Relaxed surfaces of PBrZnCd (Pna21)

Miller indices refer to the conventional cell with roughly a = 7.5 Å, b = 8.2 Å, c = 6.8 Å. A slab's termination, or an adsorbate's site, needn't be the most stable one. Unless it was free, the lattice is the bulk crystal's, which may come from another functional.

A (010) slab (8 Br, 8 Cd, 8 P and 8 Zn atoms), relaxed in r2SCAN+rVV10:
32
Lattice="6.7959 0 0 0 7.3969 0 0 0 29.4769" pbc="T T F"
P 6.58 4.172 6.757
Br 3.347 6.723 7.55
Cd 5.997 6.242 7.931
Zn 1.496 3.731 8.091
Zn 5.059 3.404 8.194
P 3.191 3.037 9.362
Br 6.735 0.723 9.585
Cd 2.956 0.634 9.897
Cd 2.977 4.506 11.344
Br 0.057 4.635 11.505
P 3.672 6.784 11.884
Zn 5.926 7.03 12.028
Zn 2.462 0.442 13.47
P 0.241 0.84 13.588
Br 3.489 3.024 13.726
Cd 6.396 3.202 13.913
Cd 6.396 6.9 15.564
Br 3.489 6.723 15.751
P 0.241 4.539 15.889
Zn 2.462 4.141 16.007
Zn 5.926 3.332 17.448
P 3.672 3.085 17.593
Br 0.057 0.937 17.972
Cd 2.977 0.807 18.133
Cd 2.956 4.333 19.58
Br 6.735 4.421 19.892
P 3.191 6.735 20.115
Zn 5.059 7.102 21.283
Zn 1.496 0.032 21.386
Cd 5.997 2.544 21.546
Br 3.347 3.025 21.927
P 6.58 0.474 22.72

A (010) slab (8 Br, 8 Cd, 8 P and 8 Zn atoms), relaxed in r2SCAN+rVV10:
32
Lattice="6.7959 0 0 0 7.3969 0 0 0 29.4765" pbc="T T F"
P 3.457 3.302 6.777
Br 6.74 0.954 7.712
Zn 5.43 3.063 7.82
Cd 2.843 1.333 8.075
Cd 2.831 4.802 8.595
Br 6.701 4.501 9.408
P 3.419 6.93 9.639
Zn 5.662 7.205 9.851
Zn 2.267 0.392 11.396
P 0.029 0.689 11.572
Br 3.263 3.048 11.611
Cd 6.056 2.984 12.024
Cd 6.17 6.656 13.455
Br 3.28 6.669 13.58
Zn 2.339 4.002 13.882
P 0.091 4.352 13.887
P 3.489 3.045 15.589
Zn 5.737 3.395 15.594
Br 6.678 0.728 15.896
Cd 2.772 0.741 16.021
Cd 2.658 4.413 17.453
Br 6.661 4.349 17.865
P 3.427 6.708 17.905
Zn 5.665 7.005 18.08
Zn 2.264 0.192 19.626
P 0.021 0.467 19.838
Br 3.303 2.896 20.068
Cd 6.229 2.595 20.881
Cd 6.241 6.064 21.402
Zn 2.032 4.334 21.657
Br 3.342 6.443 21.764
P 0.059 4.095 22.7

A (011) slab (8 Br, 8 Cd, 8 P and 8 Zn atoms), relaxed in r2SCAN+rVV10 with the first 14 atoms held:
32
Lattice="7.3969 0 0 0 10.7238 0 0 0 23.8969" pbc="T T F"
P 0.673 2.779 9.816
P 3.025 8.141 9.816
Cd 6.694 4.699 10.505
Cd 4.401 10.06 10.505
P 4.372 4.596 11.305
P 6.724 9.958 11.305
Zn 0.349 1.244 11.45
Zn 3.35 6.606 11.45
Br 2.951 0.904 12.447
Br 0.747 6.266 12.447
Zn 4.047 3.296 13.131
Zn 7.048 8.658 13.131
Br 6.65 2.386 13.661
Br 4.446 7.748 13.661
Br 3.396 4.95 7.183
Br 0.303 10.312 7.183
Br 4.456 1.266 8.411
Br 6.639 6.628 8.411
Zn 6.919 1.421 8.45
Zn 4.176 6.782 8.45
Cd 3.051 3.468 9.508
Cd 0.647 8.83 9.508
P 3.029 3.897 15.066
Cd 0.628 4.562 15.061
P 0.67 9.258 15.066
Cd 3.071 9.924 15.061
Cd 6.307 0.124 15.706
Cd 4.788 5.486 15.706
Zn 3.636 2.088 16.19
Zn 0.062 7.45 16.19
P 4.267 0.162 17.025
P 6.828 5.524 17.025

A (100) slab (8 Br, 8 Cd, 8 P and 8 Zn atoms), relaxed in r2SCAN+rVV10:
32
Lattice="6.7959 0 0 0 8.2955 0 0 0 26.97" pbc="T T F"
P 3.251 1.102 6.66
Br 3.133 5.256 7.402
Zn 5.13 0.368 7.557
Zn 2.136 7.703 7.645
Cd 5.684 5.285 8.102
P 6.788 7.438 8.426
Cd 2.951 2.466 8.677
Br 6.705 2.935 8.697
P 3.579 3.211 10.934
Cd 6.352 7.194 10.894
Br 3.433 7.259 11.01
Zn 5.825 3.418 11.241
Zn 2.421 4.976 11.762
P 0.192 5.149 12.137
Br 0.045 1.195 12.38
Cd 2.985 1.396 12.489
Cd 6.383 5.543 14.481
Br 3.443 5.343 14.59
P 3.59 1.001 14.833
Zn 5.819 0.828 15.208
Zn 2.427 7.566 15.729
Br 0.035 3.111 15.96
P 0.181 7.359 16.036
Cd 2.954 3.046 16.076
Cd 6.349 6.614 18.293
Br 3.307 7.083 18.273
P 3.39 3.29 18.544
Cd 2.286 1.137 18.868
Zn 5.534 3.555 19.325
Zn 1.732 4.515 19.412
Br 6.531 1.108 19.568
P 6.649 5.25 20.31

A (021) slab (12 Br, 12 Cd, 12 P and 12 Zn atoms), relaxed in r2SCAN+rVV10 with the first 19 atoms held:
48
Lattice="7.3969 0 0 0 15.9233 0 0 0 26.9121" pbc="T T F"
Zn 3.35 13.628 11.672
Cd 4.401 1.277 11.921
Zn 4.047 9.949 12.166
P 0.673 4.754 12.407
Cd 2.996 5.56 12.415
Br 6.65 8.914 12.365
Br 0.747 12.977 12.501
P 6.724 0.916 12.641
Zn 0.349 2.766 13.442
Cd 6.694 6.338 13.691
Zn 7.048 15.01 13.936
Br 4.446 13.975 14.136
P 3.025 9.815 14.177
Cd 0.703 10.621 14.186
Br 2.951 2.115 14.271
P 4.372 5.977 14.411
Zn 3.35 7.827 15.212
Cd 4.401 11.399 15.461
Zn 4.047 4.148 15.707
Br 3.273 13.445 7.183
P 0.501 10.269 8.401
Br 6.581 14.605 8.771
Br 0.216 2.566 8.853
Zn 4.139 14.793 8.917
Cd 2.544 11.469 9.035
Cd 6.42 11.81 9.597
Zn 0.796 9.158 10.308
Cd 0.574 0.378 10.543
Br 4.453 3.855 10.629
P 2.98 15.649 10.642
Zn 6.928 3.892 10.677
Br 2.901 7.936 10.838
P 4.275 11.747 10.797
Br 0.824 7.229 15.67
Br 6.61 3.037 15.888
P 0.569 14.932 16.023
P 6.691 10.807 16.325
Cd 2.883 15.806 16.308
Zn 0.08 12.852 16.58
Cd 6.202 0.467 17.001
Zn 6.937 8.873 17.64
Br 3.689 8.373 17.658
P 3.461 4.455 17.929
Zn 3.769 2.301 18.346
Cd 1.562 6.045 18.325
P 4.204 0.142 18.384
Cd 5.345 6.015 18.437
P 7.162 7.382 19.339
